Relaxed structures: Sr2CaNAs

In Sr2CaNAs, one As atom in 8 was replaced by P or Bi. All runs used one cell of 40 atoms, in which the atoms and the lattice relaxed.

Sr2CaNAs (Imma), relaxed in HSE06 (our DFT code):
{"group": "Imma", "cell": {"a": 7.167, "b": 9.453, "c": 7.25}, "sites": [["As", "4e", 0, 0.25, 0.5152], ["Ca", "4e", 0, 0.25, 0.9342], ["N", "4a", 0, 0, 0], ["Sr", "8g", 0.25, 0.0295, 0.25]]}

Sr2CaNAs (Imma), relaxed in LDA (our DFT code):
{"group": "Imma", "cell": {"a": 7.011, "b": 9.239, "c": 7.13}, "sites": [["As", "4e", 0, 0.25, 0.5171], ["Ca", "4e", 0, 0.25, 0.9322], ["N", "4a", 0, 0, 0], ["Sr", "8g", 0.25, 0.0302, 0.25]]}

Sr2CaNAs (Imma), relaxed in r2SCAN+SOC (our DFT code):
{"group": "Imma", "cell": {"a": 7.169, "b": 9.445, "c": 7.263}, "sites": [["As", "4e", 0, 0.25, 0.516], ["Ca", "4e", 0, 0.25, 0.932], ["N", "4a", 0, 0, 0], ["Sr", "8g", 0.25, 0.0302, 0.25]]}

Sr2CaNAs (Imma), relaxed in HSE12s (our DFT code):
{"group": "Imma", "cell": {"a": 7.157, "b": 9.449, "c": 7.238}, "sites": [["As", "4e", 0, 0.25, 0.5151], ["Ca", "4e", 0, 0.25, 0.9357], ["N", "4a", 0, 0, 0], ["Sr", "8g", 0.25, 0.0286, 0.25]]}

P substituting for As in Sr2CaNAs (Imma), 1 in 8, relaxed in HSE06 (our DFT code):
{"group": "Fmm2", "cell": {"a": 14.318, "b": 18.883, "c": 14.483}, "sites": [["As", "4a", 0, 0, 0.1326], ["As", "8b", 0.25, 0.25, 0.3823], ["As", "8c", 0, 0.2497, 0.6174], ["As", "8d", 0.2495, 0, 0.3673], ["Ca", "4a", 0, 0, 0.341], ["Ca", "4a", 0, 0, 0.8385], ["Ca", "8b", 0.25, 0.25, 0.0913], ["Ca", "8c", 0, 0.2498, 0.4082], ["Ca", "8d", 0.2492, 0, 0.1585], ["N", "8c", 0, 0.1248, 0.8744], ["N", "8c", 0, 0.1248, 0.3754], ["N", "16e", 0.25, 0.1249, 0.6249], ["P", "4a", 0, 0, 0.6329], ["Sr", "16e", 0.1238, 0.109, 0.5016], ["Sr", "16e", 0.125, 0.1399, 0.7498], ["Sr", "16e", 0.1251, 0.1099, 0.9995], ["Sr", "16e", 0.1252, 0.14, 0.2505]]}

P substituting for As in Sr2CaNAs (Imma), 1 in 8, relaxed in PBEsol (VASP):
{"group": "Fmm2", "cell": {"a": 14.222, "b": 18.726, "c": 14.42}, "sites": [["As", "4a", 0, 0, 0.1329], ["As", "8b", 0.25, 0.25, 0.3827], ["As", "8c", 0, 0.2497, 0.6171], ["As", "8d", 0.2495, 0, 0.3669], ["Ca", "4a", 0, 0, 0.34], ["Ca", "4a", 0, 0, 0.8379], ["Ca", "8b", 0.25, 0.25, 0.0906], ["Ca", "8c", 0, 0.2498, 0.409], ["Ca", "8d", 0.2488, 0, 0.1593], ["N", "8c", 0, 0.1248, 0.3754], ["N", "8c", 0, 0.1248, 0.8745], ["N", "16e", 0.2499, 0.1248, 0.1249], ["P", "4a", 0, 0, 0.6333], ["Sr", "16e", 0.1237, 0.1084, 0.5017], ["Sr", "16e", 0.125, 0.1402, 0.7497], ["Sr", "16e", 0.1252, 0.1095, 0.9995], ["Sr", "16e", 0.1253, 0.1405, 0.2506]]}

P substituting for As in Sr2CaNAs (Imma), 1 in 8, relaxed in r2SCAN (our DFT code):
{"group": "Fmm2", "cell": {"a": 14.324, "b": 18.86, "c": 14.513}, "sites": [["As", "4a", 0, 0, 0.1329], ["As", "8b", 0.25, 0.25, 0.3827], ["As", "8c", 0, 0.2497, 0.6171], ["As", "8d", 0.2495, 0, 0.3669], ["Ca", "4a", 0, 0, 0.3398], ["Ca", "4a", 0, 0, 0.8375], ["Ca", "8b", 0.25, 0.25, 0.0902], ["Ca", "8c", 0, 0.2499, 0.4094], ["Ca", "8d", 0.2489, 0, 0.1596], ["N", "8c", 0, 0.1248, 0.8745], ["N", "8c", 0, 0.1248, 0.3754], ["N", "16e", 0.25, 0.1249, 0.1249], ["P", "4a", 0, 0, 0.6332], ["Sr", "16e", 0.1238, 0.1086, 0.5015], ["Sr", "16e", 0.125, 0.1403, 0.7498], ["Sr", "16e", 0.1251, 0.1095, 0.9995], ["Sr", "16e", 0.1252, 0.1405, 0.2505]]}

P substituting for As in Sr2CaNAs (Imma), 1 in 8, relaxed in LDA (our DFT code):
{"group": "Fmm2", "cell": {"a": 14.013, "b": 18.453, "c": 14.247}, "sites": [["As", "4a", 0, 0, 0.1331], ["As", "8b", 0.25, 0.25, 0.383], ["As", "8c", 0, 0.2496, 0.6167], ["As", "8d", 0.2495, 0, 0.3666], ["Ca", "4a", 0, 0, 0.3397], ["Ca", "4a", 0, 0, 0.8378], ["Ca", "8b", 0.25, 0.25, 0.0903], ["Ca", "8c", 0, 0.2499, 0.4092], ["Ca", "8d", 0.2485, 0, 0.1595], ["N", "8c", 0, 0.1248, 0.3753], ["N", "8c", 0, 0.1248, 0.8745], ["N", "16e", 0.2499, 0.1248, 0.1249], ["P", "4a", 0, 0, 0.6337], ["Sr", "16e", 0.1237, 0.1084, 0.5017], ["Sr", "16e", 0.125, 0.1401, 0.7497], ["Sr", "16e", 0.1252, 0.1094, 0.9995], ["Sr", "16e", 0.1253, 0.1407, 0.2506]]}

P substituting for As in Sr2CaNAs (Imma), 1 in 8, relaxed in r2SCAN+SOC (our DFT code):
{"group": "Fmm2", "cell": {"a": 14.324, "b": 18.866, "c": 14.511}, "sites": [["As", "4a", 0, 0, 0.1329], ["As", "8b", 0.25, 0.25, 0.3827], ["As", "8c", 0, 0.2497, 0.6171], ["As", "8d", 0.2495, 0, 0.3669], ["Ca", "4a", 0, 0, 0.3399], ["Ca", "4a", 0, 0, 0.8378], ["Ca", "8b", 0.25, 0.25, 0.0904], ["Ca", "8c", 0, 0.2498, 0.4092], ["Ca", "8d", 0.2488, 0, 0.1595], ["N", "8c", 0, 0.1248, 0.3754], ["N", "8c", 0, 0.1248, 0.8745], ["N", "16e", 0.25, 0.1248, 0.1249], ["P", "4a", 0, 0, 0.6333], ["Sr", "16e", 0.1238, 0.1086, 0.5016], ["Sr", "16e", 0.125, 0.1401, 0.7497], ["Sr", "16e", 0.1251, 0.1096, 0.9995], ["Sr", "16e", 0.1252, 0.1404, 0.2505]]}

P substituting for As in Sr2CaNAs (Imma), 1 in 8, relaxed in HSE12s (our DFT code):
{"group": "Fmm2", "cell": {"a": 14.299, "b": 18.872, "c": 14.461}, "sites": [["As", "4a", 0, 0, 0.1325], ["As", "8b", 0.25, 0.25, 0.3823], ["As", "8c", 0, 0.2497, 0.6175], ["As", "8d", 0.2495, 0, 0.3674], ["Ca", "4a", 0, 0, 0.3415], ["Ca", "4a", 0, 0, 0.8393], ["Ca", "8b", 0.25, 0.25, 0.0921], ["Ca", "8c", 0, 0.2498, 0.4075], ["Ca", "8d", 0.249, 0, 0.1578], ["N", "8c", 0, 0.1248, 0.3754], ["N", "8c", 0, 0.1248, 0.8745], ["N", "16e", 0.25, 0.1248, 0.6249], ["P", "4a", 0, 0, 0.6329], ["Sr", "16e", 0.1238, 0.1093, 0.5016], ["Sr", "16e", 0.1249, 0.1394, 0.7497], ["Sr", "16e", 0.1251, 0.1103, 0.9995], ["Sr", "16e", 0.1252, 0.1396, 0.2505]]}

Bi substituting for As in Sr2CaNAs (Imma), 1 in 8, relaxed in HSE06 (our DFT code):
{"group": "Fmm2", "cell": {"a": 14.389, "b": 18.998, "c": 14.543}, "sites": [["As", "4a", 0, 0, 0.133], ["As", "8b", 0.25, 0.25, 0.3834], ["As", "8c", 0, 0.249, 0.1171], ["As", "8d", 0.2488, 0, 0.8676], ["Bi", "4a", 0, 0, 0.63], ["Ca", "4a", 0, 0, 0.3474], ["Ca", "4a", 0, 0, 0.8509], ["Ca", "8b", 0.25, 0.25, 0.0945], ["Ca", "8c", 0, 0.2496, 0.9069], ["Ca", "8d", 0.249, 0, 0.6559], ["N", "8c", 0, 0.1255, 0.8762], ["N", "8c", 0, 0.1259, 0.3742], ["N", "16e", 0.2496, 0.1256, 0.1252], ["Sr", "16e", 0.1239, 0.1387, 0.2486], ["Sr", "16e", 0.1245, 0.1115, 0.0012], ["Sr", "16e", 0.1258, 0.1398, 0.7511], ["Sr", "16e", 0.1287, 0.1144, 0.4957]]}

Bi substituting for As in Sr2CaNAs (Imma), 1 in 8, relaxed in PBEsol (VASP):
{"group": "Fmm2", "cell": {"a": 14.291, "b": 18.831, "c": 14.48}, "sites": [["As", "4a", 0, 0, 0.1336], ["As", "8b", 0.25, 0.25, 0.3839], ["As", "8c", 0, 0.2489, 0.1168], ["As", "8d", 0.2486, 0, 0.8672], ["Bi", "4a", 0, 0, 0.6305], ["Ca", "4a", 0, 0, 0.3463], ["Ca", "4a", 0, 0, 0.85], ["Ca", "8b", 0.25, 0.25, 0.0934], ["Ca", "8c", 0, 0.2496, 0.9081], ["Ca", "8d", 0.2487, 0, 0.657], ["N", "8c", 0, 0.1255, 0.8762], ["N", "8c", 0, 0.1258, 0.3743], ["N", "16e", 0.2498, 0.1255, 0.1253], ["Sr", "16e", 0.1239, 0.1393, 0.2485], ["Sr", "16e", 0.1244, 0.1108, 0.0013], ["Sr", "16e", 0.1258, 0.1405, 0.7511], ["Sr", "16e", 0.129, 0.1138, 0.4954]]}

Bi substituting for As in Sr2CaNAs (Imma), 1 in 8, relaxed in r2SCAN (our DFT code):
{"group": "Fmm2", "cell": {"a": 14.396, "b": 18.973, "c": 14.574}, "sites": [["As", "4a", 0, 0, 0.1335], ["As", "8b", 0.25, 0.25, 0.3838], ["As", "8c", 0, 0.2488, 0.1168], ["As", "8d", 0.2487, 0, 0.8673], ["Bi", "4a", 0, 0, 0.6304], ["Ca", "4a", 0, 0, 0.3459], ["Ca", "4a", 0, 0, 0.8497], ["Ca", "8b", 0.25, 0.25, 0.093], ["Ca", "8c", 0, 0.2496, 0.9085], ["Ca", "8d", 0.2486, 0, 0.6574], ["N", "8c", 0, 0.1256, 0.8762], ["N", "8c", 0, 0.1259, 0.3742], ["N", "16e", 0.2497, 0.1256, 0.1253], ["Sr", "16e", 0.1239, 0.1393, 0.2485], ["Sr", "16e", 0.1244, 0.1108, 0.0013], ["Sr", "16e", 0.1258, 0.1405, 0.7511], ["Sr", "16e", 0.1289, 0.1138, 0.4954]]}

Bi substituting for As in Sr2CaNAs (Imma), 1 in 8, relaxed in LDA (our DFT code):
{"group": "Fmm2", "cell": {"a": 14.08, "b": 18.566, "c": 14.295}, "sites": [["As", "4a", 0, 0, 0.1342], ["As", "8b", 0.25, 0.25, 0.3841], ["As", "8c", 0, 0.2488, 0.1165], ["As", "8d", 0.2486, 0, 0.8669], ["Bi", "4a", 0, 0, 0.6305], ["Ca", "4a", 0, 0, 0.3467], ["Ca", "4a", 0, 0, 0.8497], ["Ca", "8b", 0.25, 0.25, 0.0933], ["Ca", "8c", 0, 0.2496, 0.9083], ["Ca", "8d", 0.2483, 0, 0.6572], ["N", "8c", 0, 0.1255, 0.8761], ["N", "8c", 0, 0.1258, 0.3744], ["N", "16e", 0.2498, 0.1255, 0.1253], ["Sr", "16e", 0.1238, 0.1389, 0.2483], ["Sr", "16e", 0.1244, 0.1107, 0.0013], ["Sr", "16e", 0.1258, 0.1406, 0.7511], ["Sr", "16e", 0.1292, 0.114, 0.4952]]}

Bi substituting for As in Sr2CaNAs (Imma), 1 in 8, relaxed in r2SCAN+SOC (our DFT code):
{"group": "Fmm2", "cell": {"a": 14.394, "b": 18.976, "c": 14.57}, "sites": [["As", "4a", 0, 0, 0.1335], ["As", "8b", 0.25, 0.25, 0.3838], ["As", "8c", 0, 0.2489, 0.1168], ["As", "8d", 0.2487, 0, 0.8672], ["Bi", "4a", 0, 0, 0.6304], ["Ca", "4a", 0, 0, 0.346], ["Ca", "4a", 0, 0, 0.8496], ["Ca", "8b", 0.25, 0.25, 0.0931], ["Ca", "8c", 0, 0.2496, 0.9083], ["Ca", "8d", 0.2488, 0, 0.6573], ["N", "8c", 0, 0.1255, 0.8762], ["N", "8c", 0, 0.1259, 0.3742], ["N", "16e", 0.2497, 0.1256, 0.1252], ["Sr", "16e", 0.1239, 0.1391, 0.2485], ["Sr", "16e", 0.1244, 0.1108, 0.0013], ["Sr", "16e", 0.1258, 0.1403, 0.7511], ["Sr", "16e", 0.1289, 0.1138, 0.4955]]}

Bi substituting for As in Sr2CaNAs (Imma), 1 in 8, relaxed in HSE12s (our DFT code):
{"group": "Fmm2", "cell": {"a": 14.371, "b": 18.987, "c": 14.519}, "sites": [["As", "4a", 0, 0, 0.1328], ["As", "8b", 0.25, 0.25, 0.3833], ["As", "8c", 0, 0.249, 0.1172], ["As", "8d", 0.2488, 0, 0.8677], ["Bi", "4a", 0, 0, 0.6299], ["Ca", "4a", 0, 0, 0.3482], ["Ca", "4a", 0, 0, 0.8515], ["Ca", "8b", 0.25, 0.25, 0.0952], ["Ca", "8c", 0, 0.2496, 0.9062], ["Ca", "8d", 0.249, 0, 0.6551], ["N", "8c", 0, 0.1255, 0.8761], ["N", "8c", 0, 0.1259, 0.3742], ["N", "16e", 0.2496, 0.1256, 0.1252], ["Sr", "16e", 0.1239, 0.1382, 0.2486], ["Sr", "16e", 0.1244, 0.1119, 0.0012], ["Sr", "16e", 0.1259, 0.1394, 0.7511], ["Sr", "16e", 0.1288, 0.1148, 0.4957]]}
